Relaxed structures from a DFT study of the aqueous cleavage of the Si-N bond of Si(NH2)3-NH2 (a cluster model of silicon nitride) by water (helped by H2SO4); 3 further explicit waters, its parts already together

They can include metastable forms and fragments. Learned potentials proposed many of the starting structures.

The reactants' complex (18 H, 4 N, 8 O, 1 S and 1 Si atoms, singlet), relaxed in B3LYP-D4 in a continuum of water:
32
pbc="F F F"
N -0.277 1.373 -2.199
Si -1.199 0.826 -0.923
N -0.975 -0.977 -0.924
N -2.782 1.359 -0.925
N -0.578 1.187 0.74
O 3.121 1.891 -0.438
O 1.643 -1.721 -0.561
S 2.118 -1.449 0.838
O 1.878 0.006 1.128
O 1.314 -2.263 1.786
O 3.549 -1.754 0.955
O -2.329 0.055 2.594
O -1.38 -2.271 1.574
O 2.451 0.099 -2.523
H 0.623 0.945 -2.447
H -0.37 2.323 -2.552
H -1.386 -1.459 -0.091
H -1.392 -1.409 -1.758
H -3.328 1.437 -1.781
H -3.361 1.385 -0.088
H -1.228 0.842 1.499
H -0.461 2.198 0.888
H 2.69 1.241 0.169
H 2.518 2.649 -0.456
H 0.045 -1.268 -0.9
H 0.364 0.743 0.925
H -2.085 0.178 3.524
H -2.047 -0.865 2.366
H -0.396 -2.333 1.699
H -1.729 -3.166 1.702
H 2.782 0.81 -1.932
H 2.205 -0.611 -1.889

The products' complex (18 H, 4 N, 8 O, 1 S and 1 Si atoms, singlet), relaxed in B3LYP-D4 in a continuum of water:
32
pbc="F F F"
N 0.469 3.052 -0.397
Si 0.708 1.139 -0.84
N 1.045 1.559 -2.46
N 0.956 -0.74 -1.227
N 1.046 -0.549 2.554
O 1.932 0.993 0.31
O -2.035 -1.483 -0.292
S -1.644 -2.398 0.836
O -0.147 -2.436 0.901
O -2.172 -1.835 2.105
O -2.178 -3.746 0.59
O -1.511 0.842 2.512
O -0.831 0.915 -0.252
O -1.297 -1.777 -2.893
H 0.24 3.185 0.593
H -0.31 3.459 -0.924
H 1.051 2.51 -2.819
H 1.246 0.881 -3.189
H 0.355 -1.069 -2
H 1.925 -0.947 -1.485
H 0.651 -1.383 2.058
H 0.246 0.035 2.862
H 0.719 -1.352 -0.426
H 2.306 1.799 0.692
H 1.586 -0.001 1.857
H -1.644 -1.788 -1.968
H -1.859 -0.076 2.415
H -1.281 1.086 1.591
H 1.29 3.635 -0.591
H -1.264 0.023 -0.311
H -1.23 -2.709 -3.148
H 1.632 -0.822 3.347

An intermediate (18 H, 4 N, 8 O, 1 S and 1 Si atoms, singlet), relaxed in B3LYP-D4 in a continuum of water:
32
pbc="F F F"
N -1.338 -0.348 0.612
Si 0.357 -0.865 1.164
N -0.026 -0.102 2.926
N 0.543 -2.404 1.846
N 0.67 -1.558 -0.621
O 1.468 0.334 0.977
O -1.553 2.23 -3.377
S -0.656 1.676 -2.352
O -0.511 0.196 -2.533
O 0.692 2.3 -2.437
O -1.225 1.925 -0.985
O -2.417 -1.616 -1.776
O 0.352 2.965 1.039
O 2.661 0.816 -1.343
H -1.786 -1.003 -0.06
H -1.302 0.564 0.084
H -0.779 -0.573 3.442
H -0.278 0.891 2.872
H 0.785 -3.235 1.313
H 0.483 -2.599 2.842
H 1.66 -1.783 -0.768
H 0.148 -2.42 -0.814
H 1.954 0.467 0.114
H 0.875 2.15 1.168
H 0.397 -0.886 -1.368
H 0.807 -0.145 3.524
H -2.014 -0.218 1.373
H -1.838 -0.93 -2.188
H -3.323 -1.32 -1.948
H -0.225 2.717 0.281
H 1.978 1.392 -1.78
H 3.438 1.383 -1.227

An intermediate (18 H, 4 N, 8 O, 1 S and 1 Si atoms, singlet), relaxed in B3LYP-D4 in a continuum of water:
32
pbc="F F F"
N 1.774 1.675 1.309
Si 1.123 -0.12 0.96
N -0.603 0.535 1.192
N 0.333 -1.845 0.522
N 1.889 -0.746 2.336
O 1.267 -1.504 -2.679
O -1.806 -1.134 -1.292
S -1.895 0.096 -2.141
O -3.255 0.242 -2.686
O -0.897 -0.007 -3.239
O -1.566 1.282 -1.281
O 0.53 3.05 -0.971
O -2.85 -1.367 1.224
O 1.727 0.053 -0.556
H 2.492 -0.2 2.944
H 1.39 2.322 0.593
H -1.304 -0.166 1.495
H -0.664 1.308 1.864
H 1.038 -2.511 0.19
H -0.146 -2.297 1.309
H -3.687 -0.895 1.341
H -0.981 0.897 0.277
H 2.794 1.718 1.22
H 0.438 -1.017 -2.933
H -0.37 -1.74 -0.235
H -2.644 -1.292 0.261
H 1.86 -1.725 2.607
H -0.209 2.44 -1.2
H 0.986 -2.415 -2.507
H 1.545 2.057 2.233
H 1.577 -0.612 -1.278
H 0.115 3.92 -0.88

An intermediate (18 H, 4 N, 8 O, 1 S and 1 Si atoms, singlet), relaxed in B3LYP-D4 in a continuum of water:
32
pbc="F F F"
N -0.874 -0.724 0.282
Si -1.255 0.452 -1.118
N -0.654 -0.07 -2.622
N -2.169 1.803 -0.64
N -2.917 -0.568 -1.439
O 0.309 1.343 -0.796
O 0.616 0.218 2.521
S 1.943 -0.454 2.754
O 2.323 -0.323 4.171
O 1.813 -1.89 2.379
O 2.962 0.201 1.883
O 1.354 -2.499 -0.217
O 2.456 -0.015 -0.762
O 0.499 2.634 1.427
H -0.251 -1.491 -0.04
H -1.696 -1.175 0.698
H 0.217 0.277 -3.012
H -1.166 -0.649 -3.281
H -2.747 -1.556 -1.661
H -1.751 2.702 -0.418
H -3.439 -0.183 -2.235
H -3.563 -0.558 -0.642
H -3.183 1.849 -0.663
H 1.19 0.796 -0.836
H 0.617 1.795 1.955
H 2.158 -0.951 -0.801
H 1.556 -3.418 -0.446
H 1.582 -2.39 0.744
H -0.357 -0.284 1.078
H 2.712 0.097 0.193
H 1.339 3.112 1.504
H 0.378 1.922 0.041

An intermediate (18 H, 4 N, 8 O, 1 S and 1 Si atoms, singlet), relaxed in B3LYP-D4 in a continuum of water:
32
pbc="F F F"
N -1.304 -0.35 -1.39
Si 0.111 -0.7 -0.06
N 0.85 -1.833 -1.159
N 0.522 0.999 -0.068
N 1.534 -1.023 1.243
O -0.982 -1.201 1.083
O -5.371 1.252 0.776
S -3.94 1.012 0.758
O -3.594 -0.407 0.932
O -3.401 1.778 2.037
O -3.243 1.59 -0.396
O 4.013 -0.027 0.031
O 2.869 -0.34 -2.461
O -0.852 2.114 2.08
H -1.963 0.393 -1.099
H -1.875 -1.182 -1.571
H 0.285 -2.241 -1.902
H 1.456 -2.558 -0.778
H -0.361 1.733 1.292
H 1.48 1.257 0.169
H 2.476 -0.768 0.889
H 1.378 -0.477 2.096
H 0.231 1.567 -0.863
H -1.931 -0.96 0.987
H 1.573 -2.003 1.54
H 3.335 -0.926 -3.076
H 3.718 -0.138 -0.906
H 4.819 -0.559 0.106
H -0.921 -0.063 -2.297
H 2.129 -0.892 -2.086
H -2.379 1.888 2.022
H -0.661 3.065 2.068
